Relaxed structures from a DFT study of BH3 adsorbed on hydroxylated anatase TiO2(001), with 4.7 terminal OH per nm²

They can include metastable forms and reference structures, such as a clean host or a free molecule. Learned potentials proposed many of the starting structures, and made any amorphous part.

A slab (BH15O78Ti36), relaxed in r2SCAN+rVV10 with the first 63 atoms held:
130
Lattice="11.3252 0 0 0 11.3252 0 0 0 29" pbc="T T F"
H 8.209 0.358 5
H 1.219 0.565 5.51
H 5.074 3.08 5.616
O 7.602 0.597 5.709
H 11.316 2.146 5.725
O 0.296 0.587 5.818
O 3.492 0.589 5.821
H 3.692 1.567 5.768
H 7.426 2.144 5.76
O 11.254 3.138 5.788
O 4.137 3.077 5.883
O 7.269 3.125 5.881
O 0.017 5.879 6.621
O 3.733 5.895 6.627
O 7.56 5.909 6.598
O 11.28 9.149 6.622
O 3.805 9.166 6.598
O 7.571 9.197 6.658
Ti 11.31 4.165 7.205
Ti 3.755 10.856 7.22
Ti 7.536 10.867 7.233
Ti 3.772 4.221 7.28
Ti 7.527 4.213 7.252
Ti 11.322 10.812 7.269
Ti -0.001 7.499 7.414
Ti 3.772 7.538 7.405
Ti 7.549 7.511 7.417
O 9.453 11.131 7.65
O 5.666 11.151 7.643
O 1.909 3.917 7.657
O 9.411 4.004 7.693
O 5.644 4.198 7.778
O 5.663 7.532 7.775
O 9.434 7.519 7.785
O 1.884 7.566 7.78
O 1.871 10.9 7.752
O 3.765 3.738 9.233
O 7.541 3.722 9.218
O 11.323 3.737 9.187
O 7.551 11.246 9.197
O 11.315 11.25 9.237
O 3.781 11.277 9.204
O 3.774 7.502 9.328
O 7.546 7.479 9.333
O 11.324 7.494 9.337
Ti 1.874 3.714 9.639
Ti 9.431 3.734 9.633
Ti 5.655 11.305 9.639
Ti 9.438 11.298 9.65
Ti 5.659 3.75 9.663
Ti 1.887 7.501 9.727
Ti 5.658 7.518 9.728
Ti 9.437 7.51 9.728
Ti 1.89 11.271 9.658
O 1.877 1.839 10.058
O 5.665 1.846 10.059
O 9.434 1.844 10.06
O 1.883 5.615 10.093
O 5.657 5.631 10.125
O 9.435 5.617 10.103
O 1.894 9.389 10.119
O 5.66 9.404 10.093
O 9.427 9.398 10.096
O 1.893 11.291 11.649
O 5.655 11.29 11.613
O 9.422 11.298 11.635
O 1.86 3.719 11.673
O 5.666 3.725 11.695
O 9.446 3.727 11.677
O 1.898 7.504 11.689
O 5.654 7.52 11.693
O 9.429 7.513 11.687
Ti 1.893 9.405 12.036
Ti 5.656 9.412 12.03
Ti 9.423 9.416 12.025
Ti 1.887 1.846 12.105
Ti 5.653 1.837 12.09
Ti 9.424 1.866 12.09
Ti 1.894 5.593 12.111
Ti 5.668 5.597 12.125
Ti 9.429 5.603 12.118
O 3.773 9.424 12.435
O 7.541 9.404 12.423
O 11.321 9.413 12.411
O 3.764 1.843 12.531
O 7.553 1.821 12.518
O 11.308 1.798 12.534
O 3.774 5.618 12.54
O 0.004 5.65 12.541
O 7.55 5.623 12.559
O 5.668 1.486 13.998
O 1.878 9.416 13.985
O 5.659 9.435 13.985
O 9.434 9.438 13.969
O 1.871 1.648 14.069
O 9.419 1.727 14.096
O 1.884 5.834 14.067
O 5.652 5.83 14.086
O 9.46 5.827 14.06
Ti 7.544 9.396 14.346
Ti 11.319 9.421 14.315
Ti 3.772 9.415 14.356
Ti 3.779 1.4 14.516
Ti 7.543 1.396 14.495
Ti 11.31 1.424 14.494
Ti 0.006 6.085 14.497
Ti 3.79 6.07 14.516
Ti 7.563 6.053 14.553
O 3.761 7.755 15.109
O 7.561 7.772 15.125
O 11.3 7.766 15.069
O 7.576 11.056 15.123
O 11.318 11.082 15.096
O 3.743 11.038 15.16
O 3.947 2.453 15.917
O 7.254 2.486 15.946
O 11.317 2.517 15.982
H 3.896 3.458 15.98
H 11.109 4.026 15.996
O 3.722 4.979 15.973
O 7.603 5.04 15.975
O 11.278 5.021 16.024
H 7.553 4.05 16.062
H 6.37 2.42 16.34
H 0.703 2.458 16.636
H 2.934 5.102 16.556
H 1.537 6.336 16.936
B 0.895 5.353 17.248
H 1.608 4.362 17.383
H 0.202 5.539 18.212

A slab (BH15O78Ti36), relaxed in r2SCAN+rVV10 with the first 63 atoms held:
130
Lattice="11.3252 0 0 0 11.3252 0 0 0 29" pbc="T T F"
H 8.209 0.358 5
H 1.219 0.565 5.51
H 5.074 3.08 5.616
O 7.602 0.597 5.709
H 11.316 2.146 5.725
O 0.296 0.587 5.818
O 3.492 0.589 5.821
H 3.692 1.567 5.768
H 7.426 2.144 5.76
O 11.254 3.138 5.788
O 4.137 3.077 5.883
O 7.269 3.125 5.881
O 0.017 5.879 6.621
O 3.733 5.895 6.627
O 7.56 5.909 6.598
O 11.28 9.149 6.622
O 3.805 9.166 6.598
O 7.571 9.197 6.658
Ti 11.31 4.165 7.205
Ti 3.755 10.856 7.22
Ti 7.536 10.867 7.233
Ti 3.772 4.221 7.28
Ti 7.527 4.213 7.252
Ti 11.322 10.812 7.269
Ti -0.001 7.499 7.414
Ti 3.772 7.538 7.405
Ti 7.549 7.511 7.417
O 9.453 11.131 7.65
O 5.666 11.151 7.643
O 1.909 3.917 7.657
O 9.411 4.004 7.693
O 5.644 4.198 7.778
O 5.663 7.532 7.775
O 9.434 7.519 7.785
O 1.884 7.566 7.78
O 1.871 10.9 7.752
O 3.765 3.738 9.233
O 7.541 3.722 9.218
O 11.323 3.737 9.187
O 7.551 11.246 9.197
O 11.315 11.25 9.237
O 3.781 11.277 9.204
O 3.774 7.502 9.328
O 7.546 7.479 9.333
O 11.324 7.494 9.337
Ti 1.874 3.714 9.639
Ti 9.431 3.734 9.633
Ti 5.655 11.305 9.639
Ti 9.438 11.298 9.65
Ti 5.659 3.75 9.663
Ti 1.887 7.501 9.727
Ti 5.658 7.518 9.728
Ti 9.437 7.51 9.728
Ti 1.89 11.271 9.658
O 1.877 1.839 10.058
O 5.665 1.846 10.059
O 9.434 1.844 10.06
O 1.883 5.615 10.093
O 5.657 5.631 10.125
O 9.435 5.617 10.103
O 1.894 9.389 10.119
O 5.66 9.404 10.093
O 9.427 9.398 10.096
O 5.646 11.284 11.606
O 9.452 11.294 11.648
O 1.899 3.724 11.661
O 5.663 3.721 11.694
O 9.393 3.727 11.665
O 1.868 7.509 11.672
O 5.654 7.521 11.701
O 9.45 7.506 11.686
O 1.868 11.294 11.664
Ti 1.863 9.415 12.047
Ti 5.659 9.411 12.038
Ti 9.46 9.414 12.041
Ti 5.649 1.825 12.082
Ti 1.883 1.867 12.1
Ti 9.423 1.872 12.088
Ti 1.891 5.611 12.088
Ti 5.662 5.586 12.118
Ti 9.411 5.599 12.111
O 3.763 9.418 12.444
O 7.558 9.407 12.434
O 3.761 1.826 12.525
O 7.545 1.792 12.496
O 11.309 1.856 12.519
O 11.32 5.532 12.525
O 3.773 5.623 12.522
O 0 9.388 12.456
O 7.532 5.631 12.558
O 5.666 1.456 13.982
O 9.439 5.848 14.048
O 1.888 6.018 13.993
O 1.865 9.367 14.01
O 9.459 9.359 14.004
O 5.664 9.494 13.987
O 1.875 1.787 14.085
O 9.404 1.823 14.084
O 5.629 5.763 14.108
Ti 7.554 9.4 14.344
Ti 0.002 9.415 14.428
Ti 3.771 9.432 14.353
Ti 3.779 1.435 14.511
Ti 7.545 1.409 14.472
Ti 11.315 1.529 14.493
Ti 0 5.953 14.462
Ti 3.773 6.095 14.482
Ti 7.544 6.049 14.555
O 11.247 11.183 14.944
O 3.836 7.77 15.098
O 7.509 7.766 15.118
O 3.697 11.073 15.136
O 7.639 11.068 15.104
O 11.258 7.668 15.185
O 0.199 4.849 15.795
O 4.067 2.493 15.907
O 7.184 2.502 15.91
O 3.451 4.98 15.916
H 3.865 3.471 15.981
O 7.613 5.044 15.987
O 11.286 2.406 16.14
H 0.059 3.882 16.064
H 7.535 4.053 16.05
H 6.248 2.491 16.182
H 2.541 5.011 16.253
H 0.544 9.42 16.306
B 0.357 8.191 16.557
H 10.926 2.002 16.934
H 1.428 7.75 16.885
H 10.77 8.122 17.337

A slab (BH15O78Ti36), relaxed in r2SCAN+rVV10 with the first 63 atoms held:
130
Lattice="11.3252 0 0 0 11.3252 0 0 0 29" pbc="T T F"
H 8.209 0.358 5
H 1.219 0.565 5.51
H 5.074 3.08 5.616
O 7.602 0.597 5.709
H 11.316 2.146 5.725
O 0.296 0.587 5.818
O 3.492 0.589 5.821
H 3.692 1.567 5.768
H 7.426 2.144 5.76
O 11.254 3.138 5.788
O 4.137 3.077 5.883
O 7.269 3.125 5.881
O 0.017 5.879 6.621
O 3.733 5.895 6.627
O 7.56 5.909 6.598
O 11.28 9.149 6.622
O 3.805 9.166 6.598
O 7.571 9.197 6.658
Ti 11.31 4.165 7.205
Ti 3.755 10.856 7.22
Ti 7.536 10.867 7.233
Ti 3.772 4.221 7.28
Ti 7.527 4.213 7.252
Ti 11.322 10.812 7.269
Ti -0.001 7.499 7.414
Ti 3.772 7.538 7.405
Ti 7.549 7.511 7.417
O 9.453 11.131 7.65
O 5.666 11.151 7.643
O 1.909 3.917 7.657
O 9.411 4.004 7.693
O 5.644 4.198 7.778
O 5.663 7.532 7.775
O 9.434 7.519 7.785
O 1.884 7.566 7.78
O 1.871 10.9 7.752
O 3.765 3.738 9.233
O 7.541 3.722 9.218
O 11.323 3.737 9.187
O 7.551 11.246 9.197
O 11.315 11.25 9.237
O 3.781 11.277 9.204
O 3.774 7.502 9.328
O 7.546 7.479 9.333
O 11.324 7.494 9.337
Ti 1.874 3.714 9.639
Ti 9.431 3.734 9.633
Ti 5.655 11.305 9.639
Ti 9.438 11.298 9.65
Ti 5.659 3.75 9.663
Ti 1.887 7.501 9.727
Ti 5.658 7.518 9.728
Ti 9.437 7.51 9.728
Ti 1.89 11.271 9.658
O 1.877 1.839 10.058
O 5.665 1.846 10.059
O 9.434 1.844 10.06
O 1.883 5.615 10.093
O 5.657 5.631 10.125
O 9.435 5.617 10.103
O 1.894 9.389 10.119
O 5.66 9.404 10.093
O 9.427 9.398 10.096
O 5.643 11.284 11.607
O 9.456 11.295 11.646
O 1.903 3.724 11.659
O 5.665 3.72 11.695
O 9.395 3.725 11.665
O 1.861 7.509 11.672
O 5.656 7.521 11.7
O 9.451 7.505 11.689
O 1.865 11.296 11.666
Ti 5.655 9.41 12.038
Ti 9.463 9.413 12.043
Ti 5.651 1.825 12.081
Ti 1.888 1.868 12.097
Ti 9.425 1.869 12.087
Ti 1.891 5.612 12.086
Ti 5.667 5.588 12.118
Ti 9.419 5.597 12.114
Ti 1.849 9.414 12.053
O 3.757 9.413 12.444
O 7.552 9.412 12.431
O 3.762 1.824 12.528
O 7.548 1.791 12.496
O 11.314 1.861 12.522
O 11.323 5.536 12.522
O 3.779 5.63 12.519
O 11.319 9.393 12.479
O 7.536 5.634 12.561
O 5.668 1.456 13.982
O 1.895 6.001 13.986
O 1.858 9.366 14.007
O 9.45 9.369 13.987
O 5.658 9.478 13.99
O 1.88 1.817 14.094
O 9.408 1.806 14.085
O 5.632 5.766 14.111
O 9.445 5.811 14.057
Ti 3.762 9.426 14.35
Ti 7.55 9.397 14.34
Ti 3.784 1.435 14.515
Ti 7.547 1.402 14.47
Ti 0.002 1.548 14.49
Ti 0.01 5.948 14.474
Ti 3.776 6.089 14.477
Ti 11.315 9.443 14.467
Ti 7.552 6.041 14.556
O 11.293 11.202 14.96
O 3.809 7.766 15.107
O 7.529 7.76 15.113
O 3.691 11.072 15.129
O 7.633 11.063 15.107
O 11.282 7.631 15.201
O 0.243 4.85 15.812
O 4.086 2.479 15.921
O 7.193 2.495 15.91
O 3.434 4.958 15.896
H 3.888 3.458 15.986
O 7.608 5.044 15.997
O 11.258 2.42 16.141
H 0.069 3.884 16.073
H 7.535 4.053 16.056
H 6.257 2.482 16.183
H 2.497 4.928 16.154
H 0.949 9.203 16.325
H 10.323 9.204 16.35
B 11.298 8.44 16.475
H 10.772 2.052 16.885
H 11.319 7.838 17.502

A slab (BH15O78Ti36), relaxed in r2SCAN+rVV10 with the first 63 atoms held:
130
Lattice="11.3252 0 0 0 11.3252 0 0 0 29" pbc="T T F"
H 8.209 0.358 5
H 1.219 0.565 5.51
H 5.074 3.08 5.616
O 7.602 0.597 5.709
H 11.316 2.146 5.725
O 0.296 0.587 5.818
O 3.492 0.589 5.821
H 3.692 1.567 5.768
H 7.426 2.144 5.76
O 11.254 3.138 5.788
O 4.137 3.077 5.883
O 7.269 3.125 5.881
O 0.017 5.879 6.621
O 3.733 5.895 6.627
O 7.56 5.909 6.598
O 11.28 9.149 6.622
O 3.805 9.166 6.598
O 7.571 9.197 6.658
Ti 11.31 4.165 7.205
Ti 3.755 10.856 7.22
Ti 7.536 10.867 7.233
Ti 3.772 4.221 7.28
Ti 7.527 4.213 7.252
Ti 11.322 10.812 7.269
Ti -0.001 7.499 7.414
Ti 3.772 7.538 7.405
Ti 7.549 7.511 7.417
O 9.453 11.131 7.65
O 5.666 11.151 7.643
O 1.909 3.917 7.657
O 9.411 4.004 7.693
O 5.644 4.198 7.778
O 5.663 7.532 7.775
O 9.434 7.519 7.785
O 1.884 7.566 7.78
O 1.871 10.9 7.752
O 3.765 3.738 9.233
O 7.541 3.722 9.218
O 11.323 3.737 9.187
O 7.551 11.246 9.197
O 11.315 11.25 9.237
O 3.781 11.277 9.204
O 3.774 7.502 9.328
O 7.546 7.479 9.333
O 11.324 7.494 9.337
Ti 1.874 3.714 9.639
Ti 9.431 3.734 9.633
Ti 5.655 11.305 9.639
Ti 9.438 11.298 9.65
Ti 5.659 3.75 9.663
Ti 1.887 7.501 9.727
Ti 5.658 7.518 9.728
Ti 9.437 7.51 9.728
Ti 1.89 11.271 9.658
O 1.877 1.839 10.058
O 5.665 1.846 10.059
O 9.434 1.844 10.06
O 1.883 5.615 10.093
O 5.657 5.631 10.125
O 9.435 5.617 10.103
O 1.894 9.389 10.119
O 5.66 9.404 10.093
O 9.427 9.398 10.096
O 5.641 11.289 11.604
O 9.438 11.291 11.639
O 1.836 3.719 11.659
O 5.697 3.72 11.684
O 9.43 3.725 11.679
O 1.906 7.51 11.69
O 5.648 7.519 11.706
O 9.427 7.514 11.684
O 1.907 11.295 11.655
Ti 5.642 9.408 12.038
Ti 9.435 9.412 12.035
Ti 5.671 1.828 12.072
Ti 1.869 1.859 12.091
Ti 9.433 1.867 12.089
Ti 1.869 5.598 12.096
Ti 5.669 5.582 12.119
Ti 9.427 5.607 12.122
Ti 1.924 9.41 12.051
O 0.015 9.387 12.434
O 7.542 9.408 12.435
O 7.556 1.808 12.504
O 11.31 1.796 12.535
O 3.768 1.905 12.509
O 3.774 5.58 12.504
O 11.31 5.627 12.524
O 3.782 9.423 12.464
O 7.538 5.636 12.565
O 5.668 1.433 13.972
O 1.882 5.837 14.011
O 9.444 9.4 13.983
O 1.909 9.479 14.019
O 5.652 9.522 13.998
O 1.874 1.733 14.064
O 9.418 1.733 14.088
O 5.631 5.697 14.114
O 9.443 5.861 14.063
Ti 0.011 9.402 14.332
Ti 7.548 9.402 14.348
Ti 3.793 9.414 14.44
Ti 7.55 1.39 14.477
Ti 11.318 1.442 14.518
Ti 3.785 1.545 14.459
Ti 3.769 5.991 14.462
Ti 11.324 6.061 14.514
Ti 7.55 6.04 14.558
O 3.753 7.677 14.954
O 0.035 7.775 15.105
O 7.494 7.763 15.106
O 7.628 11.059 15.125
O 11.295 11.105 15.087
O 3.67 11.179 15.197
O 4.058 2.655 15.778
O 7.214 2.503 15.901
O 0.131 5.039 15.949
H 3.815 3.63 15.98
O 3.45 5.037 16.038
O 7.626 5.052 16.003
O 11.321 2.465 16.057
H 0.042 4.055 16.073
H 7.565 4.062 16.063
H 6.291 2.487 16.208
H 4.379 9.45 16.306
H 2.541 5.097 16.37
B 4.127 10.664 16.563
H 11.109 2.065 16.906
H 5.17 11.161 16.897
H 3.211 10.682 17.345

A slab (BH15O78Ti36), relaxed in r2SCAN+rVV10 with the first 63 atoms held:
130
Lattice="11.3252 0 0 0 11.3252 0 0 0 29" pbc="T T F"
H 8.209 0.358 5
H 1.219 0.565 5.51
H 5.074 3.08 5.616
O 7.602 0.597 5.709
H 11.316 2.146 5.725
O 0.296 0.587 5.818
O 3.492 0.589 5.821
H 3.692 1.567 5.768
H 7.426 2.144 5.76
O 11.254 3.138 5.788
O 4.137 3.077 5.883
O 7.269 3.125 5.881
O 0.017 5.879 6.621
O 3.733 5.895 6.627
O 7.56 5.909 6.598
O 11.28 9.149 6.622
O 3.805 9.166 6.598
O 7.571 9.197 6.658
Ti 11.31 4.165 7.205
Ti 3.755 10.856 7.22
Ti 7.536 10.867 7.233
Ti 3.772 4.221 7.28
Ti 7.527 4.213 7.252
Ti 11.322 10.812 7.269
Ti -0.001 7.499 7.414
Ti 3.772 7.538 7.405
Ti 7.549 7.511 7.417
O 9.453 11.131 7.65
O 5.666 11.151 7.643
O 1.909 3.917 7.657
O 9.411 4.004 7.693
O 5.644 4.198 7.778
O 5.663 7.532 7.775
O 9.434 7.519 7.785
O 1.884 7.566 7.78
O 1.871 10.9 7.752
O 3.765 3.738 9.233
O 7.541 3.722 9.218
O 11.323 3.737 9.187
O 7.551 11.246 9.197
O 11.315 11.25 9.237
O 3.781 11.277 9.204
O 3.774 7.502 9.328
O 7.546 7.479 9.333
O 11.324 7.494 9.337
Ti 1.874 3.714 9.639
Ti 9.431 3.734 9.633
Ti 5.655 11.305 9.639
Ti 9.438 11.298 9.65
Ti 5.659 3.75 9.663
Ti 1.887 7.501 9.727
Ti 5.658 7.518 9.728
Ti 9.437 7.51 9.728
Ti 1.89 11.271 9.658
O 1.877 1.839 10.058
O 5.665 1.846 10.059
O 9.434 1.844 10.06
O 1.883 5.615 10.093
O 5.657 5.631 10.125
O 9.435 5.617 10.103
O 1.894 9.389 10.119
O 5.66 9.404 10.093
O 9.427 9.398 10.096
O 5.608 11.288 11.616
O 1.793 3.741 11.684
O 5.726 3.733 11.705
O 9.415 3.725 11.665
O 1.817 7.501 11.678
O 5.694 7.501 11.719
O 9.443 7.499 11.699
O 1.883 11.299 11.671
O 9.443 11.299 11.652
Ti 5.62 1.827 12.047
Ti 9.468 5.594 11.989
Ti 1.873 9.411 12.022
Ti 5.639 9.417 12.008
Ti 9.44 9.417 12.011
Ti 9.429 1.849 12.061
Ti 1.863 1.855 12.076
Ti 1.86 5.614 12.072
Ti 5.623 5.595 12.068
O 3.758 9.374 12.438
O 7.542 9.432 12.41
O 11.314 9.419 12.442
O 7.553 1.761 12.51
O 3.743 1.884 12.519
O 3.772 5.615 12.504
O 11.285 1.81 12.567
O 11.189 5.625 12.744
O 7.68 5.669 12.712
O 5.652 1.477 13.967
O 1.912 6.068 13.982
O 1.869 9.41 14.019
O 9.425 9.364 13.993
O 5.659 9.476 13.993
O 1.871 1.752 14.105
O 9.374 1.843 14.168
O 5.613 5.712 14.156
Ti 3.762 9.44 14.335
Ti 7.538 9.414 14.284
Ti 11.316 9.424 14.334
Ti 7.526 1.415 14.406
Ti 3.765 1.454 14.477
Ti 11.317 1.483 14.501
Ti 3.735 6.112 14.485
Ti 7.377 6.056 14.518
Ti 0.141 6.087 14.666
O 9.522 5.525 14.821
O 7.619 11.097 15.04
O 7.497 7.731 15.065
O 3.83 7.779 15.118
O 3.726 11.099 15.102
O 11.249 11.124 15.06
O 11.311 7.787 15.181
O 4.166 2.527 15.888
B 9.026 4.884 15.932
O 3.409 4.997 15.9
O 6.88 2.462 16.013
O 0.052 2.558 16.021
H 3.879 3.481 15.967
O 7.658 4.851 15.97
H 5.877 2.457 16.056
H 7.155 3.425 16.129
H 0.451 4.108 16.129
O 0.662 5.083 16.08
H 2.455 5.005 16.162
H 10.777 2.321 16.737
H 9.681 4.414 16.805
H 9.505 0.601 17.28
H 9.143 1.089 17.71
